Relaxed structures from a DFT study of an O vacancy in a stack of orthorhombic Hf0.5Zr0.5O2 between TiN(111) electrodes with 5.6 more O per nm²

They can include metastable forms and reference structures, such as a clean host or a free molecule. Learned potentials proposed many of the starting structures, and made any amorphous part.

A periodic cell (Hf36N60O161Ti80Zr36, net moment 1.4 μB), relaxed in HSE06:
373
Lattice="15.1531 0 0 0 10.5307 0 -0.4786 1.3889 25.1728" pbc="T T T"
Ti 10.664 2.458 0.025
Ti 9.199 5.063 0.043
Ti 7.688 7.701 0.047
Ti 10.759 7.766 0.026
Ti 12.241 10.427 0.024
Ti 7.669 2.422 0.069
Ti 1.7 2.494 0.086
Ti 3.212 5.065 0.065
Ti 12.299 5.184 0.068
Ti 1.68 7.775 0.086
Ti 3.182 10.324 0.051
Ti 9.23 10.346 0.065
N 1.66 0.732 1.129
N 4.7 0.766 1.121
N 10.738 0.752 1.141
N 13.758 0.851 1.09
N 0.176 3.437 1.099
N 6.177 3.413 1.117
N 12.233 3.441 1.052
N 1.659 6 1.118
N 4.695 6.045 1.135
N 7.742 5.997 1.147
N 10.757 5.99 1.093
N 9.207 8.612 1.149
N 0.123 8.693 1.088
N 6.187 8.68 1.113
N 12.273 8.696 1.094
N 7.733 0.731 1.159
N 9.174 3.34 1.176
N 3.174 3.392 1.198
N 13.764 6.075 1.171
N 3.151 8.655 1.189
Ti 6.242 1.612 2.328
Ti 9.239 1.638 2.297
Ti 0.148 1.658 2.305
Ti 3.164 1.67 2.268
Ti 12.258 1.713 2.262
Ti 1.684 4.322 2.318
Ti 7.661 4.318 2.312
Ti 10.71 4.297 2.269
Ti 13.811 4.305 2.251
Ti 0.125 6.918 2.301
Ti 6.25 6.883 2.31
Ti 9.244 6.904 2.287
Ti 3.202 6.96 2.288
Ti 12.264 6.979 2.277
Ti 4.658 9.456 2.349
Ti 1.694 9.59 2.331
Ti 7.674 9.589 2.315
Ti 10.732 9.581 2.272
Ti 13.787 9.583 2.256
Ti 4.681 4.2 2.373
N 1.653 2.545 3.533
N 10.746 2.525 3.533
N 13.768 2.556 3.518
N 0.144 5.173 3.534
N 12.26 5.18 3.518
N 1.645 7.806 3.529
N 7.707 7.774 3.548
N 10.752 7.79 3.525
N 13.77 7.82 3.526
N 0.141 10.438 3.529
N 9.206 10.412 3.549
N 12.272 10.454 3.512
N 4.688 2.523 3.564
N 7.703 2.51 3.557
N 6.178 5.138 3.564
N 9.198 5.149 3.553
N 3.174 5.162 3.554
N 4.689 7.786 3.567
N 3.173 10.426 3.551
N 6.178 10.403 3.555
Ti 4.659 0.795 4.748
Ti 7.678 0.72 4.831
Ti 1.627 0.789 4.791
Ti 10.738 0.76 4.795
Ti 13.792 0.776 4.775
Ti 0.101 3.419 4.782
Ti 3.158 3.381 4.844
Ti 6.227 3.376 4.84
Ti 9.262 3.399 4.778
Ti 12.266 3.416 4.774
Ti 7.671 5.982 4.834
Ti 10.735 6.014 4.784
Ti 13.792 6.039 4.786
Ti 1.63 6.052 4.792
Ti 4.66 6.058 4.75
Ti 3.152 8.643 4.842
Ti 6.224 8.646 4.819
Ti 9.25 8.649 4.762
Ti 0.099 8.689 4.788
Ti 12.269 8.681 4.776
N 3.157 1.674 5.916
N 12.246 1.701 5.939
N 10.744 4.32 5.899
N 13.751 4.319 5.945
N 3.16 6.939 5.924
N 9.221 6.906 5.947
N 12.246 6.962 5.935
N 10.742 9.593 5.887
N 13.741 9.589 5.945
N 6.162 1.594 5.996
N 0.142 1.686 5.953
N 9.224 1.658 5.956
N 7.739 4.242 5.999
N 1.635 4.329 5.955
N 4.674 4.291 5.982
N 6.158 6.856 5.999
N 0.142 6.956 5.954
N 7.741 9.516 5.966
N 1.634 9.596 5.958
N 4.671 9.552 5.971
Ti 1.698 2.572 7.017
Ti 10.726 2.619 7.023
Ti 13.774 2.575 7.035
Ti 0.121 5.207 7.05
Ti 3.152 5.245 7.034
Ti 12.201 5.202 6.986
Ti 1.694 7.833 7.016
Ti 7.695 7.774 7.027
Ti 13.772 7.843 7.045
Ti 10.718 7.897 6.992
Ti 3.159 10.511 7.024
Ti 12.202 10.473 7.011
Ti 4.652 2.505 7.1
Ti 7.694 2.473 7.063
Ti 6.175 5.062 7.127
Ti 9.242 5.153 7.076
Ti 4.662 7.769 7.106
Ti 6.181 10.328 7.104
Ti 9.241 10.421 7.052
Ti 0.111 10.467 7.051
O 10.737 6.15 8.23
O 1.609 0.872 8.309
O 10.717 0.859 8.262
O 3.163 3.502 8.271
O 12.308 3.533 8.288
O 1.608 6.142 8.31
O 9.226 8.611 8.298
O 3.163 8.765 8.261
O 12.278 8.781 8.295
O 7.552 0.594 8.445
O 4.553 0.644 8.498
O 13.959 0.743 8.518
O 6.311 3.19 8.458
O 9.299 3.289 8.457
O -0.059 3.377 8.515
O 7.537 5.841 8.478
O 4.555 5.915 8.515
O 13.969 6.004 8.534
O 6.335 8.473 8.463
O -0.072 8.642 8.526
Hf 0.459 1.747 9.798
Hf 13.439 4.356 9.81
Hf 0.467 7.018 9.807
Hf 8.036 9.446 9.826
Hf 13.415 9.626 9.833
Hf 5.842 1.557 9.883
Hf 8.094 4.177 9.903
Hf 5.879 6.804 9.895
Hf 3.309 4.548 10.049
Hf 10.659 7.066 10.037
Hf 3.298 9.81 10.041
Hf 10.603 1.791 10.094
O 1.843 3.141 10.657
O 9.324 5.656 10.722
O 12.077 5.683 10.712
O 1.851 8.407 10.655
O 12.034 10.955 10.673
O 4.615 3.116 10.8
O 12.019 3.138 10.846
O 6.62 5.132 10.833
O 4.608 8.381 10.785
O 6.603 10.425 10.822
O 9.214 10.996 10.833
O 7.263 2.534 10.884
O 1.905 5.862 10.865
O 7.238 7.855 10.903
O 12.101 8.359 10.85
O 9.578 8.549 10.875
O 1.889 11.126 10.867
O 14.51 3.146 11.138
O 14.551 11.043 11.128
O 4.411 0.663 11.246
O 14.572 5.792 11.15
O 14.547 8.425 11.172
O 9.509 3.237 11.267
O 4.435 5.926 11.258
Zr 3.078 2.105 12.112
Zr 3.093 7.373 12.112
Zr 13.023 1.832 12.168
Zr 0.912 4.536 12.19
Zr 10.826 4.664 12.16
Zr 13.085 7.16 12.228
Zr 0.907 9.799 12.187
Zr 10.659 9.815 12.259
Zr 8.437 1.69 12.444
Zr 5.489 4.347 12.433
O 10.622 6.819 12.361
Zr 5.465 9.608 12.421
Zr 8.53 7.174 12.455
O 6.892 3.084 13.415
O 11.842 3.18 13.408
O 12.383 5.627 13.409
O 7.087 5.705 13.367
O 2.122 5.843 13.437
O 6.845 8.336 13.407
O 7.028 10.971 13.371
O 2.107 11.109 13.447
O 1.662 3.063 13.455
O 1.664 8.332 13.454
O 11.926 8.51 13.461
O 12.278 10.963 13.459
O 4.337 2.684 13.685
O 4.335 7.945 13.69
O 14.194 2.434 13.886
O -0.192 5.071 13.919
O 9.731 5.184 13.873
O 14.223 7.711 13.904
O -0.231 10.358 13.885
O 9.692 10.61 13.921
O 9.223 2.593 14.094
O 4.721 5.258 14.081
O 4.691 10.523 14.08
Hf 10.866 6.901 14.599
Hf 8.189 9.404 14.614
Hf 0.718 1.567 14.72
Hf 5.87 1.605 14.711
Hf 10.93 1.623 14.655
Hf 3.048 4.246 14.665
Hf 13.258 4.19 14.682
Hf 8.099 4.26 14.706
Hf 0.74 6.827 14.724
Hf 5.936 6.883 14.683
Hf 3.036 9.504 14.679
Hf 13.254 9.503 14.717
O 11.888 2.999 15.938
O 12.207 5.628 15.881
O 11.871 8.255 15.923
O 7.18 10.941 15.928
O 1.777 2.95 15.968
O 6.786 3.033 15.97
O 2.098 5.588 15.977
O 7.144 5.648 15.968
O 1.78 8.213 15.976
O 6.765 8.332 15.985
O 2.08 10.852 15.987
O 12.216 10.885 15.965
O 4.126 3.721 16.42
O 9.877 6.368 16.425
O 4.123 9.001 16.433
O 9.203 9.019 16.412
O -0.295 1.042 16.474
O 4.793 1.138 16.486
O 9.884 1.135 16.495
O 14.266 3.683 16.462
O 9.143 3.767 16.493
O -0.28 6.313 16.469
O 4.802 6.405 16.491
O 14.275 8.957 16.458
Zr 8.199 1.98 17.218
Zr 13.21 1.954 17.241
Zr 10.84 4.62 17.173
Zr 13.205 7.228 17.189
Zr 8.213 7.254 17.159
Zr 5.801 9.89 17.207
Zr 10.824 9.878 17.231
Zr 3.137 1.977 17.281
Zr 0.738 4.588 17.271
Zr 5.758 4.619 17.253
Zr 3.163 7.243 17.274
Zr 0.736 9.854 17.302
O 12.206 5.879 18.442
O 11.838 3.241 18.479
O 7.163 5.911 18.499
O 6.797 8.546 18.545
O 11.861 8.504 18.47
O 12.205 11.148 18.549
O 7.162 11.161 18.504
O 1.766 3.283 18.575
O 6.803 3.279 18.551
O 2.097 5.91 18.569
O 1.783 8.554 18.587
O 2.089 11.19 18.58
O 9.825 5.194 18.935
O 9.201 7.853 18.939
O 14.256 7.865 18.944
O 4.146 2.614 19.028
O 9.172 2.558 19.007
O 14.254 2.564 18.964
O -0.297 5.214 18.993
O 4.733 5.227 18.986
O 4.154 7.872 19.032
O -0.286 10.473 19.044
O 4.746 10.5 18.974
O 9.824 10.454 19.006
Hf 5.827 1.685 19.747
Hf 13.158 4.306 19.716
Hf 5.839 6.947 19.742
Hf 10.869 6.933 19.714
Hf 0.715 1.692 19.821
Hf 10.841 1.69 19.766
Hf 3.093 4.332 19.836
Hf 8.201 4.319 19.774
Hf 0.705 6.951 19.773
Hf 13.172 9.544 19.763
Hf 3.148 9.595 19.821
Hf 8.165 9.554 19.779
O 11.837 3.022 21.05
O 12.177 5.651 20.971
O 11.808 8.295 21.022
O 7.108 5.623 21.067
O 7.113 10.9 21.073
O 1.715 3.017 21.168
O 6.77 3.023 21.164
O 2.076 5.673 21.187
O 1.694 8.293 21.191
O 6.802 8.26 21.167
O 2.122 10.914 21.176
O 12.202 10.972 21.152
O 9.714 6.306 21.337
O 14.205 3.668 21.378
O 4.743 6.324 21.404
O -0.352 6.379 21.422
O 14.157 8.994 21.449
O 4.748 11.596 21.414
O 9.745 11.578 21.433
O 9.213 3.673 21.469
O 9.197 8.926 21.482
O -0.304 11.579 21.539
O 4.125 3.685 21.553
O 4.137 8.927 21.555
Zr 3.161 1.98 22.25
Zr 8.193 1.976 22.229
Zr 10.807 9.86 22.215
Zr 13.264 2.086 22.323
Zr 10.832 4.723 22.305
Zr 3.168 7.185 22.278
Zr 8.197 7.159 22.261
Zr 0.601 9.828 22.262
Zr 0.446 4.749 22.376
Zr 5.699 4.729 22.383
Zr 5.693 9.99 22.395
Zr 13.223 7.274 22.491
O 11.691 6.312 23.352
O 14.052 5.528 23.617
O 11.858 3.225 23.734
O 7.004 5.866 23.732
O 11.892 8.861 23.659
O 4.216 5.723 23.836
O -0.225 8.411 23.825
O 4.22 10.966 23.84
O 7.123 11.046 23.774
O -0.278 3.067 23.853
O 5.731 3.223 23.885
O 9.596 5.275 23.851
O 5.722 8.498 23.897
O 1.226 10.87 23.945
O 13.325 11.231 23.905
O 8.647 2.828 24.014
O 2.736 2.941 24.005
O 1.434 5.639 23.958
O 2.728 8.236 23.991
O 8.706 8.156 23.988
O 10.219 10.882 23.985
Ti 4.177 4.003 25.147
Ti 13.369 4.008 25.062
Ti -0.38 6.641 25.106
Ti 5.697 6.651 25.128
Ti 13.304 9.14 25.077
Ti 4.161 9.269 25.149
Ti -0.329 11.873 25.138
Ti 5.715 11.902 25.122
